Relaxed crystal structures

Lu2CuTiO6 (Pmc21), relaxed in r2SCAN+U:
{"group": "Pmc2_1", "cell": {"a": 3.492, "b": 6.01, "c": 11.549}, "sites": [["Lu", "2a", 0, -0.0081, 0.018], ["Lu", "2b", 0.5, 0.4977, 0.9759], ["Cu", "2a", 0, 0.3296, 0.2443], ["Ti", "2b", 0.5, 0.8263, 0.251], ["O", "2a", 0, 0.968, 0.2313], ["O", "2b", 0.5, 0.53, 0.2708], ["O", "2a", 0, 0.345, 0.0791], ["O", "2a", 0, 0.3115, 0.4077], ["O", "2b", 0.5, 0.8067, 0.0846], ["O", "2b", 0.5, 0.8655, 0.416]]}
